Relaxed structures: Pnnm NiSb2(010) on Pm-3m HfRu(110)

3 cells of NiSb2(010) on 4 of HfRu(110), with [101] along [001]; the film is strained by +1.7% and −3.4% in the plane and +0.8% along its normal. The learned potential PET-MAD placed the film on the substrate, for up to three pairs of terminations. DFT then relaxed up to 6 Å on each side of the interface, with the rest of the substrate held and the rest of the film rigid, and the same atoms of each slab alone.

The interface (24 Hf, 12 Ni, 24 Ru and 24 Sb atoms), relaxed in r2SCAN+rVV10:
84
Lattice="6.4389 0 0 0 9.1059 0 0 0 38.4" pbc="T T F"
Hf 0.005 2.275 6.763
Hf 3.225 2.275 6.763
Hf 0.005 6.828 6.763
Hf 3.225 6.828 6.763
Ru 1.615 4.545 6.986
Ru 4.835 4.545 6.986
Ru 1.615 9.098 6.986
Ru 4.835 9.098 6.986
Ru 1.61 2.274 9.103
Ru 4.83 2.274 9.103
Hf 0.004 4.551 9.054
Hf 3.223 4.551 9.054
Ru 1.61 6.827 9.103
Ru 4.83 6.827 9.103
Hf 0.004 9.104 9.054
Hf 3.223 9.104 9.054
Ru 1.61 0 11.389
Ru 4.829 0 11.389
Hf 0 2.276 11.389
Hf 3.219 2.276 11.389
Ru 1.61 4.553 11.389
Ru 4.829 4.553 11.389
Hf 0 6.829 11.389
Hf 3.219 6.829 11.389
Ru 4.823 2.28 13.645
Hf 6.432 0.001 13.664
Ru 1.605 2.276 13.65
Hf 3.214 4.568 13.656
Hf 6.436 4.56 13.66
Ru 1.604 6.837 13.651
Ru 4.826 6.834 13.652
Hf 3.215 9.096 13.653
Ru 1.587 0.003 15.949
Hf 3.207 2.268 15.897
Ru 1.612 4.571 15.933
Ru 4.832 4.556 15.924
Ru 4.814 0.008 15.954
Hf 6.419 2.284 15.95
Hf 6.437 6.838 15.96
Hf 3.206 6.852 15.966
Ru 1.532 2.283 18.051
Ru 4.807 2.28 18.124
Ru 4.791 6.8 18.084
Ru 1.626 6.869 18.142
Hf 3.286 4.463 18.184
Hf 3.107 0.131 18.293
Hf 6.415 4.638 18.322
Hf 6.398 9.059 18.305
Sb 0.064 2.371 20.278
Sb 1.866 5.468 20.465
Sb 4.442 7.907 20.469
Ni 4.264 1.347 21.034
Ni 2.083 7.748 21.302
Ni 6.234 4.571 21.422
Sb 1.909 0.984 22.043
Sb 3.951 3.818 21.978
Sb 6.293 6.932 22.275
Sb 5.141 0.865 23.415
Sb 3.005 6.959 23.532
Sb 0.782 3.885 23.585
Ni 0.989 1.522 24.388
Ni 3.095 4.547 24.358
Ni 5.275 7.627 24.442
Sb 3.306 2.171 25.219
Sb 5.366 5.223 25.307
Sb 1.141 8.281 25.291
Sb 0.038 2.197 26.657
Sb 2.185 5.232 26.657
Sb 4.331 8.267 26.657
Ni 4.182 1.544 27.539
Ni 6.328 4.579 27.539
Ni 2.035 7.614 27.539
Sb 1.898 0.883 28.39
Sb 4.044 3.918 28.39
Sb 6.19 6.954 28.39
Sb 4.961 0.99 29.993
Sb 0.668 4.025 29.993
Sb 2.814 7.06 29.993
Ni 0.927 1.562 30.517
Ni 3.074 4.597 30.517
Ni 5.22 7.632 30.517
Sb 3.017 2.361 31.669
Sb 5.164 5.397 31.669
Sb 0.871 8.432 31.669

The strained slab of Pnnm NiSb2(010) alone (12 Ni and 24 Sb atoms), relaxed in r2SCAN+rVV10:
36
Lattice="6.4389 0 0 0 9.1059 0 0 0 25.6" pbc="T T F"
Sb 6.221 2.388 7.117
Sb 1.931 5.422 7.115
Sb 4.074 8.457 7.115
Ni 4.102 1.609 8.243
Ni 6.251 4.647 8.243
Ni 1.956 7.679 8.243
Sb 1.723 1.019 8.813
Sb 3.871 4.055 8.813
Sb 6.015 7.091 8.813
Sb 5.126 0.883 10.348
Sb 0.834 3.918 10.349
Sb 2.979 6.953 10.349
Ni 0.951 1.561 11.24
Ni 3.098 4.596 11.24
Ni 5.244 7.631 11.241
Sb 3.25 2.219 12.108
Sb 5.397 5.254 12.108
Sb 1.104 8.289 12.108
Sb 0.024 2.22 13.489
Sb 2.171 5.256 13.489
Sb 4.317 8.291 13.489
Ni 4.168 1.567 14.37
Ni 6.314 4.602 14.37
Ni 2.021 7.638 14.37
Sb 1.884 0.906 15.222
Sb 4.03 3.942 15.222
Sb 6.176 6.977 15.222
Sb 4.947 1.013 16.824
Sb 0.654 4.049 16.824
Sb 2.8 7.084 16.824
Ni 0.913 1.585 17.348
Ni 3.06 4.62 17.348
Ni 5.206 7.656 17.348
Sb 3.003 2.385 18.5
Sb 5.15 5.42 18.5
Sb 0.857 8.456 18.5
